Relaxed surfaces of LiScTe2 (R-3m)

Miller indices refer to the conventional cell with roughly a = 4.1 Å, c = 20.5 Å. A slab's termination, or an adsorbate's site, needn't be the most stable one. Unless it was free, the lattice is the bulk crystal's, which may come from another functional.

A (0001) slab (4 Li, 4 Sc and 8 Te atoms), relaxed in r2SCAN+rVV10:
16
Lattice="4.1446 0 0 0 7.1787 0 0 0 28.7505" pbc="T T F"
Li 0 0.049 8.175
Te 0 2.455 9.222
Te 2.072 5.931 9.209
Sc 2.072 1.221 10.875
Sc 0 4.768 10.947
Te 0 0.004 12.585
Te 2.072 3.591 12.612
Li 0 2.359 14.4
Li 2.072 6.016 14.35
Te 0 4.784 16.139
Te 2.072 1.192 16.166
Sc 2.072 3.607 17.804
Sc 0 7.154 17.876
Te 0 2.445 19.542
Te 2.072 5.92 19.528
Li 2.072 1.147 20.575

A (0001) slab with CO added as an adsorbate (1 C, 8 Li, 1 O, 8 Sc and 16 Te atoms), relaxed in r2SCAN+rVV10 with the first 18 atoms held:
34
Lattice="4.1446 7.1787 0 -4.1446 7.1787 0 0 0 28.7505" pbc="T T F"
Li 0 0.049 6.925
Li 0 7.228 6.925
Te 0 2.455 7.972
Te -2.072 5.931 7.959
Te 2.072 5.931 7.959
Te 0 9.633 7.972
Sc -2.072 8.4 9.625
Sc 2.072 8.4 9.625
Sc 0 4.768 9.697
Sc 0 11.947 9.697
Te 0 0.004 11.335
Te 0 7.183 11.335
Te -2.072 3.591 11.362
Te 2.072 3.591 11.362
Li -2.072 6.016 13.1
Li 2.072 6.016 13.1
Li 0 2.359 13.15
Li 0 9.538 13.15
Te 0.004 4.786 14.877
Te -2.071 8.371 14.913
Te 2.073 8.374 14.919
Te -0.002 11.965 14.878
Sc -2.071 3.622 16.543
Sc 2.073 3.609 16.55
Sc -0.003 7.149 16.624
Sc 0.005 14.328 16.624
Te 0 2.441 18.273
Te -2.071 5.927 18.277
Te 2.073 5.918 18.28
Te 0.002 9.619 18.272
Li 2.073 8.332 19.297
Li -2.071 8.325 19.417
C -2.062 9.664 21.119
O -2.054 10.562 21.8

A (0001) slab with CO added as an adsorbate (1 C, 8 Li, 1 O, 8 Sc and 16 Te atoms), relaxed in r2SCAN+rVV10 with the first 18 atoms held:
34
Lattice="4.1446 7.1787 0 -4.1446 7.1787 0 0 0 28.7505" pbc="T T F"
Li 0 0.049 6.925
Li 0 7.228 6.925
Te 0 2.455 7.972
Te -2.072 5.931 7.959
Te 2.072 5.931 7.959
Te 0 9.633 7.972
Sc -2.072 8.4 9.625
Sc 2.072 8.4 9.625
Sc 0 4.768 9.697
Sc 0 11.947 9.697
Te 0 0.004 11.335
Te 0 7.183 11.335
Te -2.072 3.591 11.362
Te 2.072 3.591 11.362
Li -2.072 6.016 13.1
Li 2.072 6.016 13.1
Li 0 2.359 13.15
Li 0 9.538 13.15
Te 0 4.787 14.886
Te -2.074 8.368 14.905
Te 2.071 8.377 14.915
Te 0.003 11.965 14.882
Sc 2.076 3.601 16.539
Sc -2.072 3.612 16.552
Sc -0.003 7.16 16.622
Sc -0.002 14.337 16.624
Te -0.001 2.44 18.282
Te -2.076 5.93 18.281
Te 2.067 5.921 18.256
Te 0.007 9.626 18.284
Li -2.061 8.346 19.298
Li 2.063 8.337 19.402
C 2.958 7.468 21.171
O 3.586 6.883 21.901
